Relaxed crystal structures

Rb2HfCl6 (Fm-3m), relaxed in r2SCAN0:
{"group": "Fm-3m", "cell": {"a": 10.182}, "sites": [["Rb", "8c", 0.25, 0.25, 0.25], ["Hf", "4a", 0, 0, 0], ["Cl", "24e", 0.2403, 0, 0]]}

Cs2HfCl6 (Fm-3m), relaxed in r2SCAN0:
{"group": "Fm-3m", "cell": {"a": 10.482}, "sites": [["Cs", "8c", 0.25, 0.25, 0.25], ["Hf", "4a", 0, 0, 0], ["Cl", "24e", 0.2339, 0, 0]]}

Cs2ThCl6 (P-3m1), relaxed in r2SCAN0:
{"group": "P-3m1", "cell": {"a": 7.646, "c": 6.08}, "sites": [["Cs", "2d", "1/3", "2/3", 0.732], ["Th", "1a", 0, 0, 0], ["Cl", "6i", 0.1696, -0.1696, 0.2411]]}

Cs2ThCl6 (Fm-3m), relaxed in r2SCAN0:
{"group": "Fm-3m", "cell": {"a": 10.834}, "sites": [["Cs", "8c", 0.25, 0.25, 0.25], ["Th", "4a", 0, 0, 0], ["Cl", "24e", 0.2471, 0, 0]]}

Rb2ThCl6 (P-3m1), relaxed in r2SCAN0:
{"group": "P-3m1", "cell": {"a": 7.518, "c": 5.884}, "sites": [["Rb", "2d", "1/3", "2/3", 0.7349], ["Th", "1a", 0, 0, 0], ["Cl", "6i", 0.1731, -0.1731, 0.246]]}

Ra2MgCl6 (Fm-3m), relaxed in r2SCAN0:
{"group": "Fm-3m", "cell": {"a": 9.834}, "sites": [["Ra", "8c", 0.25, 0.25, 0.25], ["Mg", "4a", 0, 0, 0], ["Cl", "24e", 0.248, 0, 0]]}

Ra2BaCl6 (P-3m1), relaxed in r2SCAN0:
{"group": "P-3m1", "cell": {"a": 5.271, "c": 12.903}, "sites": [["Ba", "1a", 0, 0, 0], ["Ra", "2d", "1/3", "2/3", 0.3304], ["Cl", "2c", 0, 0, 0.2448], ["Cl", "2d", "1/3", "2/3", 0.0784], ["Cl", "2d", "1/3", "2/3", 0.5836]]}

RaBa2Cl6 (P-3m1), relaxed in r2SCAN0:
{"group": "P-3m1", "cell": {"a": 5.225, "c": 12.805}, "sites": [["Ra", "1a", 0, 0, 0], ["Ba", "2d", "1/3", "2/3", 0.3363], ["Cl", "2c", 0, 0, 0.2552], ["Cl", "2d", "1/3", "2/3", 0.0884], ["Cl", "2d", "1/3", "2/3", 0.583]]}

RaBa2Cl6 (Immm), relaxed in r2SCAN0:
{"group": "Immm", "cell": {"a": 5.223, "b": 15.674, "c": 7.393}, "sites": [["Ra", "2a", 0, 0, 0], ["Ba", "4g", 0, 0.3325, 0], ["Cl", "4j", 0.5, 0, 0.2564], ["Cl", "8l", 0, 0.1689, 0.2531]]}

RaSr2Cl6 (Immm), relaxed in r2SCAN0:
{"group": "Immm", "cell": {"a": 5.079, "b": 15.088, "c": 7.19}, "sites": [["Ra", "2a", 0, 0, 0], ["Sr", "4g", 0, 0.3311, 0], ["Cl", "4j", 0.5, 0, 0.2667], ["Cl", "8l", 0, 0.173, 0.2594]]}

RaBa2Cl6 (P-62m), relaxed in r2SCAN0:
{"group": "P-62m", "cell": {"a": 8.134, "c": 4.739}, "sites": [["Ra", "1b", 0, 0, 0.5], ["Ba", "2c", "1/3", "2/3", 0], ["Cl", "3f", 0.2609, 0, 0], ["Cl", "3g", 0.5862, 0, 0.5]]}

RaBa2Cl6 (I4/mmm), relaxed in r2SCAN0:
{"group": "I4/mmm", "cell": {"a": 5.223, "c": 22.187}, "sites": [["Ra", "2a", 0, 0, 0], ["Ba", "4e", 0, 0, 0.332], ["Cl", "4d", 0, 0.5, 0.25], ["Cl", "8g", 0, 0.5, 0.0859]]}

RaBa2Cl6 (P-6), relaxed in r2SCAN0:
{"group": "P-6", "cell": {"a": 8.164, "c": 4.669}, "sites": [["Ba", "1b", 0, 0, 0.5], ["Ra", "1c", "1/3", "2/3", 0], ["Ba", "1e", "2/3", "1/3", 0], ["Cl", "3j", 0.257, 0.0064, 0], ["Cl", "3k", 0.592, 0.0044, 0.5]]}
